Relaxed structures: P3121 BeF2(01-11) on P42/mnm SnO2(100)

2 cells of BeF2(01-11) on 4 of SnO2(100), with [2-1-10] along [010]; the film is strained by +3.0% and −1.0% in the plane and −0.2% along its normal. The learned potential PET-MAD placed the film on the substrate, for up to three pairs of terminations. DFT then relaxed up to 6 Å on each side of the interface, with the rest of the substrate held and the rest of the film rigid, and the same atoms of each slab alone.

The interface (36 Be, 72 F, 64 O and 32 Sn atoms), relaxed in r2SCAN+rVV10:
204
Lattice="0 4.7519 0 -12.8193 0 0 0 0 51.2" pbc="T T F"
O -9.615 1.725 6.553
O -6.411 1.725 6.553
O -3.206 1.725 6.553
O -0.001 1.725 6.553
Sn -11.218 2.321 7.588
Sn -8.013 2.321 7.588
Sn -4.808 2.321 7.588
Sn -1.603 2.321 7.588
O -9.614 3.425 8.447
O -6.41 3.425 8.447
O -3.205 3.425 8.447
O 0 3.425 8.447
O -11.218 0.973 9.105
O -8.013 0.973 9.105
O -4.809 0.973 9.105
O -1.604 0.973 9.105
Sn -9.616 0.005 9.989
Sn -6.411 0.005 9.989
Sn -3.206 0.005 9.989
Sn -0.001 0.005 9.989
O -11.218 3.822 10.897
O -8.013 3.822 10.897
O -4.809 3.822 10.897
O -1.604 3.822 10.897
O -9.614 1.451 11.449
O -6.41 1.451 11.449
O -3.205 1.451 11.449
O 0 1.451 11.449
Sn -11.217 2.376 12.361
Sn -8.012 2.376 12.361
Sn -4.807 2.376 12.361
Sn -1.602 2.376 12.361
O -9.614 3.3 13.285
O -6.41 3.3 13.285
O -3.205 3.3 13.285
O 0 3.3 13.285
O -11.217 0.923 13.814
O -8.012 0.923 13.814
O -4.807 0.923 13.814
O -1.602 0.923 13.814
Sn -9.614 0 14.737
Sn -6.41 0 14.737
Sn -3.205 0 14.737
Sn 0 0 14.737
O -11.217 3.828 15.661
O -8.012 3.828 15.661
O -4.807 3.828 15.661
O -1.602 3.828 15.661
O -9.614 1.452 16.19
O -6.41 1.452 16.19
O -3.205 1.452 16.19
O 0 1.452 16.19
Sn -11.217 2.376 17.113
Sn -8.012 2.376 17.113
Sn -4.807 2.376 17.113
Sn -1.602 2.376 17.113
O -9.614 3.3 18.037
O -6.41 3.3 18.037
O -3.205 3.3 18.037
O 0 3.3 18.037
O -11.217 0.923 18.566
O -8.012 0.923 18.566
O -4.807 0.923 18.566
O -1.602 0.923 18.566
Sn -9.614 0 19.489
Sn -6.41 0 19.489
Sn -3.205 0 19.489
Sn 0 0 19.489
O -11.213 3.828 20.422
O -8.006 3.84 20.433
O -4.809 3.858 20.424
O -1.611 3.85 20.429
O -9.622 1.456 20.935
O -6.404 1.478 20.909
O -3.192 1.491 20.903
O -0.01 1.476 20.909
Sn -4.785 2.375 21.82
Sn -11.23 2.339 21.87
Sn -8.021 2.362 21.855
Sn -1.607 2.402 21.874
O -6.378 3.218 22.825
O -12.806 3.268 22.792
O -9.625 3.272 22.804
O -3.249 3.304 22.843
O -7.99 0.865 23.223
O -11.275 0.843 23.304
O -4.781 0.924 23.254
O -1.593 0.955 23.271
Sn -6.409 4.75 24.105
Sn -0.027 4.702 24.238
Sn -3.186 0.055 24.287
Sn -9.657 4.665 24.296
F -9.605 1.615 25.209
O -7.926 3.981 25.19
O -1.605 3.994 25.18
O -11.305 3.889 25.348
O -4.926 4.491 25.46
F -2.857 1.631 25.619
F -0.098 1.822 25.967
Be -1.604 1.743 26.58
Be -11.644 2.916 26.625
Be -7.908 3.69 26.758
F -8.135 2.216 27.112
Be -5.183 4.715 27.069
F -10.695 1.909 27.345
F -9.075 4.593 27.314
F -6.528 4.003 27.371
F -1.822 2.875 27.521
F -1.625 0.562 27.56
Be -9.274 1.36 27.682
F -5.465 1.347 27.791
F -3.933 4.168 27.774
F -12.175 3.71 27.877
Be -2.413 4.141 28.086
F -9.041 1.421 29.204
Be -5.406 1.601 29.355
Be -11.944 4.001 29.419
F -3.912 1.967 29.561
F -2.209 3.958 29.584
F -10.424 4.142 29.681
F -12.649 0.566 29.819
F -6.346 2.713 29.894
F -5.769 0.343 30.219
Be -9.402 0.383 30.277
Be -2.886 2.8 30.35
F -12.444 2.926 30.415
F -8.147 4.345 30.734
Be -6.64 3.942 30.809
Be -0.292 1.612 30.862
F -1.831 1.816 30.869
F -10.065 1.226 31.394
F -3.655 3.602 31.394
F -12.793 1.206 32.339
F -6.383 3.582 32.339
Be -9.669 1.764 32.786
Be -3.26 4.14 32.786
F -8.122 1.793 32.862
F -1.713 4.169 32.862
F -3.832 0.813 32.981
F -10.241 3.189 32.981
Be -0.597 0.313 33.441
Be -7.007 2.689 33.441
F -10.209 0.814 33.893
F -3.799 3.19 33.893
F -5.904 1.789 34.033
F -12.314 4.165 34.033
Be -4.357 1.758 34.094
Be -10.767 4.134 34.094
F -1.214 1.226 34.531
F -7.623 3.602 34.531
F -3.942 1.206 35.475
F -10.352 3.582 35.475
Be -0.819 1.764 35.923
Be -7.228 4.14 35.923
F -12.091 1.793 35.998
F -5.681 4.169 35.998
F -7.8 0.813 36.117
F -1.39 3.189 36.117
Be -4.566 0.313 36.578
Be -10.975 2.689 36.578
F -1.358 0.814 37.029
F -7.768 3.19 37.029
F -9.872 1.789 37.17
Be -8.325 1.758 37.23
Be -1.916 4.134 37.23
F -3.463 4.165 37.17
F -5.182 1.226 37.667
F -11.592 3.602 37.667
F -7.911 1.206 38.612
F -1.501 3.582 38.612
Be -4.809 1.749 39.072
Be -11.219 4.125 39.072
F -3.276 1.831 39.163
F -9.685 4.207 39.163
F -11.84 0.776 39.311
F -5.43 3.152 39.311
Be -8.575 0.364 39.735
Be -2.165 2.74 39.735
F -5.347 0.79 40.188
F -11.757 3.166 40.188
F -1.07 1.831 40.341
F -7.479 4.207 40.341
Be -12.36 1.756 40.384
Be -5.95 4.132 40.384
F -9.16 1.341 40.761
F -2.751 3.717 40.761
F -11.983 1.213 41.813
F -5.573 3.589 41.813
F -3.097 0.96 42.199
Be -8.938 1.92 42.198
F -9.507 3.336 42.199
Be -2.528 4.296 42.198
F -7.354 1.92 42.423
F -0.944 4.296 42.423
Be -12.409 0.065 42.683
Be -5.999 2.441 42.683
F -9.538 0.95 43.198
F -3.128 3.326 43.198
Be -3.375 1.813 43.538
Be -9.784 4.189 43.538
F -5.038 1.789 43.565
F -11.448 4.165 43.565
F -2.646 1.236 44.623
F -9.056 3.612 44.623

The strained slab of P3121 BeF2(01-11) alone (36 Be and 72 F atoms), relaxed in r2SCAN+rVV10:
108
Lattice="0 4.7519 0 -12.8193 0 0 0 0 33.6" pbc="T T F"
F -2.526 1.214 7.215
F -8.933 3.589 7.214
Be -1.784 1.81 8.272
F -0.123 1.786 8.253
Be -8.193 4.184 8.272
F -6.532 4.161 8.254
F -8.438 0.95 8.615
F -2.028 3.327 8.615
Be -5.566 0.076 9.116
Be -11.976 2.452 9.115
F -10.625 1.926 9.386
F -4.215 4.303 9.389
F -2.055 0.968 9.632
Be -9.036 1.923 9.605
F -8.465 3.343 9.631
Be -2.625 4.301 9.606
F -6.001 1.213 10.002
F -12.409 3.588 10.002
F -8.813 1.334 11.046
F -2.402 3.711 11.046
Be -5.63 1.766 11.427
Be -12.04 4.141 11.428
F -4.099 1.843 11.48
F -10.508 4.218 11.481
F -12.638 0.804 11.619
F -6.229 3.181 11.618
Be -9.407 0.373 12.075
Be -2.997 2.749 12.075
F -6.153 0.79 12.507
F -12.563 3.166 12.507
F -1.893 1.844 12.67
Be -0.356 1.758 12.735
Be -6.765 4.135 12.736
F -8.302 4.22 12.67
F -10.066 1.235 13.19
F -3.656 3.611 13.19
F -12.794 1.214 14.134
F -6.385 3.591 14.134
Be -9.671 1.773 14.582
Be -3.261 4.149 14.582
F -8.123 1.802 14.657
F -1.714 4.178 14.657
F -3.833 0.822 14.777
F -10.242 3.198 14.777
Be -0.599 0.322 15.237
Be -7.008 2.697 15.237
F -10.21 0.823 15.689
F -3.801 3.199 15.689
F -5.905 1.798 15.829
F -12.315 4.174 15.829
Be -4.358 1.767 15.889
Be -10.768 4.143 15.889
F -1.215 1.235 16.326
F -7.625 3.611 16.326
F -3.943 1.214 17.271
F -10.353 3.591 17.271
Be -0.82 1.773 17.718
Be -7.229 4.149 17.718
F -12.092 1.802 17.794
F -5.682 4.178 17.794
F -7.801 0.822 17.913
F -1.392 3.198 17.913
Be -4.567 0.322 18.373
Be -10.977 2.697 18.373
F -1.359 0.823 18.825
F -7.769 3.199 18.825
F -9.874 1.798 18.965
Be -8.327 1.767 19.026
Be -1.917 4.143 19.026
F -3.464 4.174 18.965
F -5.183 1.235 19.463
F -11.593 3.611 19.463
F -7.912 1.214 20.407
F -1.502 3.591 20.407
Be -4.81 1.758 20.868
Be -11.22 4.134 20.868
F -3.277 1.84 20.958
F -9.686 4.216 20.958
F -11.841 0.785 21.107
F -5.432 3.161 21.107
Be -8.576 0.373 21.531
Be -2.166 2.749 21.531
F -5.348 0.799 21.984
F -11.758 3.175 21.984
F -1.071 1.84 22.137
F -7.481 4.216 22.137
Be -12.361 1.765 22.18
Be -5.951 4.141 22.18
F -9.161 1.349 22.556
F -2.752 3.725 22.556
F -11.984 1.222 23.609
F -5.574 3.598 23.609
F -3.098 0.969 23.995
Be -8.939 1.929 23.994
F -9.508 3.345 23.995
Be -2.53 4.304 23.994
F -7.355 1.929 24.218
F -0.945 4.304 24.218
Be -12.41 0.073 24.479
Be -6 2.449 24.479
F -9.539 0.958 24.993
F -3.129 3.334 24.993
Be -3.376 1.821 25.333
Be -9.786 4.197 25.333
F -5.039 1.798 25.361
F -11.449 4.174 25.361
F -2.647 1.245 26.419
F -9.057 3.621 26.419

The interface (36 Be, 72 F, 64 O and 32 Sn atoms), relaxed in r2SCAN+rVV10:
204
Lattice="0 4.7519 0 -12.8193 0 0 0 0 50.4" pbc="T T F"
O -9.615 1.725 6.515
O -6.411 1.725 6.515
O -3.206 1.725 6.515
O -0.001 1.725 6.515
Sn -11.218 2.321 7.549
Sn -8.013 2.321 7.549
Sn -4.808 2.321 7.549
Sn -1.603 2.321 7.549
O -9.614 3.425 8.408
O -6.41 3.425 8.408
O -3.205 3.425 8.408
O 0 3.425 8.408
O -11.218 0.973 9.066
O -8.013 0.973 9.066
O -4.809 0.973 9.066
O -1.604 0.973 9.066
Sn -9.616 0.005 9.951
Sn -6.411 0.005 9.951
Sn -3.206 0.005 9.951
Sn -0.001 0.005 9.951
O -11.218 3.822 10.858
O -8.013 3.822 10.858
O -4.809 3.822 10.858
O -1.604 3.822 10.858
O -9.614 1.451 11.41
O -6.41 1.451 11.41
O -3.205 1.451 11.41
O 0 1.451 11.41
Sn -11.217 2.376 12.323
Sn -8.012 2.376 12.323
Sn -4.807 2.376 12.323
Sn -1.602 2.376 12.323
O -9.614 3.3 13.246
O -6.41 3.3 13.246
O -3.205 3.3 13.246
O 0 3.3 13.246
O -11.217 0.923 13.775
O -8.012 0.923 13.775
O -4.807 0.923 13.775
O -1.602 0.923 13.775
Sn -9.614 0 14.699
Sn -6.41 0 14.699
Sn -3.205 0 14.699
Sn 0 0 14.699
O -11.217 3.828 15.622
O -8.012 3.828 15.622
O -4.807 3.828 15.622
O -1.602 3.828 15.622
O -9.614 1.452 16.151
O -6.41 1.452 16.151
O -3.205 1.452 16.151
O 0 1.452 16.151
Sn -11.217 2.376 17.075
Sn -8.012 2.376 17.075
Sn -4.807 2.376 17.075
Sn -1.602 2.376 17.075
O -9.614 3.3 17.998
O -6.41 3.3 17.998
O -3.205 3.3 17.998
O 0 3.3 17.998
O -11.217 0.923 18.527
O -8.012 0.923 18.527
O -4.807 0.923 18.527
O -1.602 0.923 18.527
Sn -9.614 0 19.451
Sn -6.41 0 19.451
Sn -3.205 0 19.451
Sn 0 0 19.451
O -11.227 3.817 20.369
O -8.012 3.831 20.358
O -4.801 3.842 20.375
O -1.599 3.829 20.38
O -12.818 1.439 20.908
O -9.621 1.418 20.91
O -6.401 1.489 20.868
O -3.205 1.472 20.918
Sn -11.22 2.324 21.794
Sn -7.988 2.385 21.795
Sn -1.617 2.378 21.838
Sn -4.808 2.428 21.856
O -9.644 3.309 22.625
O -12.797 3.253 22.742
O -6.42 3.345 22.758
O -3.179 3.354 22.802
O -1.486 0.877 23.236
O -4.869 0.954 23.219
O -8.069 0.997 23.257
O -11.201 0.977 23.459
Sn -9.583 4.619 24.123
Sn -6.47 0.063 24.235
Sn -3.186 0.141 24.231
Sn -12.785 4.622 24.198
O -11.165 3.676 25.077
O -8.055 3.909 25.097
F -3.05 1.791 25.244
O -1.504 4.085 25.345
O -4.827 4.305 25.273
F -7 1.416 25.778
F -9.431 2.09 26.38
Be -10.884 2.721 26.365
F -11.755 1.362 26.525
Be -4.607 4.236 26.836
Be -8.038 1.55 26.963
Be -1.77 3.974 26.961
F -4.837 2.738 27.066
F -3.146 4.627 27.188
F -11.204 3.655 27.55
F -0.645 0.027 27.705
Be -11.953 0.264 27.726
F -5.449 0.437 27.757
F -1.869 2.659 27.817
F -8.52 0.338 27.858
F -7.176 2.351 27.976
Be -5.644 1.957 28.068
F -11.478 0.778 29.076
Be -8.375 0.015 29.394
Be -1.89 2.452 29.368
F -5.119 2.569 29.38
F -6.886 4.53 29.712
F -2.689 1.209 29.793
F -0.41 2.35 29.791
F -9.234 3.544 29.784
F -2.443 3.593 30.247
F -8.841 1.166 30.327
Be -12.148 1.428 30.332
Be -5.732 3.677 30.276
Be -3.099 0.108 30.797
Be -9.518 2.445 30.837
F -4.639 4.643 30.79
F -11.05 2.261 30.989
F -12.768 0.413 31.338
F -6.358 2.789 31.338
F -2.677 0.433 32.283
F -9.087 2.809 32.283
Be -5.963 2.251 32.73
Be -12.373 4.627 32.73
F -4.416 2.222 32.806
F -10.826 4.598 32.806
F -6.535 0.826 32.925
F -0.125 3.202 32.925
Be -3.301 1.326 33.385
Be -9.71 3.703 33.385
F -0.093 0.825 33.837
F -6.503 3.201 33.837
F -2.198 2.226 33.977
Be -0.651 2.257 34.038
F -8.607 4.602 33.977
Be -7.061 4.633 34.038
F -3.917 0.413 34.475
F -10.327 2.789 34.475
F -6.646 0.433 35.42
F -0.236 2.809 35.42
F -8.384 2.222 35.943
Be -9.931 2.251 35.867
Be -3.522 4.627 35.867
F -1.975 4.598 35.943
F -10.503 0.826 36.062
F -4.094 3.202 36.062
Be -7.269 1.326 36.522
Be -0.859 3.703 36.522
F -4.061 0.825 36.974
F -10.471 3.201 36.974
F -6.166 2.226 37.114
F -12.576 4.602 37.114
Be -4.619 2.257 37.175
Be -11.029 4.633 37.175
F -7.886 0.413 37.612
F -1.476 2.789 37.612
F -10.614 0.433 38.556
F -4.204 2.809 38.556
Be -1.096 2.278 39.018
Be -7.505 4.654 39.018
F -12.364 2.205 39.095
F -5.954 4.581 39.095
F -1.71 0.882 39.254
F -8.12 3.257 39.254
Be -11.247 1.305 39.663
Be -4.837 3.681 39.663
F -7.996 0.88 40.116
F -1.587 3.256 40.116
F -10.158 2.188 40.3
F -3.748 4.564 40.3
Be -8.605 2.285 40.366
Be -2.195 4.661 40.366
F -11.897 0.389 40.741
F -5.488 2.765 40.741
F -1.78 0.43 41.751
F -8.19 2.806 41.751
Be -5.082 2.228 42.132
Be -11.492 4.604 42.132
F -3.581 2.124 42.218
F -9.99 4.5 42.218
F -5.835 0.871 42.37
F -12.245 3.247 42.37
Be -2.596 1.131 42.949
Be -9.005 3.506 42.949
Be -0.021 2.099 43.093
Be -6.43 4.476 43.093
F -12.06 0.843 43.206
F -5.65 3.218 43.206
F -1.419 2.095 43.543
F -7.829 4.471 43.543
F -3.257 0.243 43.864
F -9.667 2.619 43.864

The strained slab of P3121 BeF2(01-11) alone (36 Be and 72 F atoms), relaxed in r2SCAN+rVV10:
108
Lattice="0 4.7519 0 -12.8193 0 0 0 0 32" pbc="T T F"
F -7.258 0.283 7.124
F -0.831 2.661 7.136
F -9.164 2.102 7.424
F -2.746 4.475 7.424
F -11.339 0.84 7.746
F -4.926 3.217 7.742
Be -10.568 2.101 7.854
Be -4.151 4.476 7.852
Be -7.97 1.154 8.015
Be -1.554 3.53 8.022
F -4.75 0.866 8.587
F -11.163 3.241 8.596
F -7.001 2.151 8.773
Be -5.494 2.234 8.822
F -0.592 4.53 8.786
Be -11.904 4.611 8.83
F -8.792 0.441 9.202
F -2.381 2.815 9.203
F -11.477 0.411 10.213
F -5.073 2.784 10.208
Be -1.973 2.288 10.586
Be -8.383 4.665 10.585
F -0.42 2.19 10.663
F -6.83 4.566 10.662
F -2.588 0.883 10.833
F -8.998 3.261 10.832
Be -12.143 1.312 11.294
Be -5.734 3.686 11.292
F -8.873 0.883 11.703
F -2.463 3.258 11.704
F -11.035 2.211 11.883
Be -9.482 2.284 11.932
F -4.625 4.584 11.88
Be -3.072 4.659 11.932
F -12.773 0.417 12.387
F -6.363 2.793 12.387
F -2.682 0.437 13.332
F -9.092 2.813 13.332
Be -5.968 2.255 13.779
Be -12.378 4.631 13.779
F -4.421 2.226 13.855
F -10.831 4.602 13.855
F -6.54 0.83 13.974
F -0.13 3.206 13.974
Be -3.306 1.331 14.434
Be -9.715 3.707 14.434
F -0.098 0.829 14.886
F -6.508 3.205 14.886
F -2.203 2.23 15.026
F -8.612 4.606 15.026
Be -0.656 2.261 15.087
Be -7.065 4.637 15.087
F -3.922 0.417 15.524
F -10.332 2.793 15.524
F -6.65 0.437 16.468
F -0.241 2.813 16.468
Be -9.936 2.255 16.916
Be -3.527 4.631 16.916
F -8.389 2.226 16.991
F -1.98 4.602 16.991
F -10.508 0.83 17.11
F -4.099 3.206 17.11
Be -7.274 1.331 17.571
Be -0.864 3.707 17.571
F -4.066 0.829 18.023
F -10.476 3.205 18.023
F -6.171 2.23 18.163
Be -4.624 2.261 18.224
F -12.581 4.606 18.163
Be -11.034 4.637 18.224
F -7.891 0.417 18.66
F -1.481 2.793 18.66
F -10.619 0.437 19.605
F -4.209 2.813 19.605
F -12.369 2.209 20.143
Be -1.101 2.283 20.067
F -5.959 4.585 20.143
Be -7.51 4.658 20.067
F -1.715 0.886 20.302
F -8.125 3.262 20.302
Be -11.252 1.309 20.712
Be -4.842 3.685 20.712
F -8.001 0.884 21.165
F -1.591 3.26 21.165
F -10.162 2.192 21.349
F -3.753 4.569 21.349
Be -8.61 2.289 21.415
Be -2.2 4.665 21.415
F -11.902 0.393 21.789
F -5.492 2.769 21.789
F -1.785 0.434 22.8
F -8.195 2.81 22.8
Be -5.087 2.232 23.181
Be -11.497 4.608 23.181
F -3.586 2.128 23.267
F -9.995 4.504 23.267
F -5.84 0.875 23.419
F -12.249 3.251 23.419
Be -2.6 1.135 23.998
Be -9.01 3.511 23.998
Be -0.025 2.104 24.141
Be -6.435 4.48 24.141
F -12.065 0.847 24.255
F -5.655 3.223 24.255
F -1.424 2.099 24.592
F -7.833 4.475 24.592
F -3.262 0.247 24.913
F -9.672 2.623 24.913
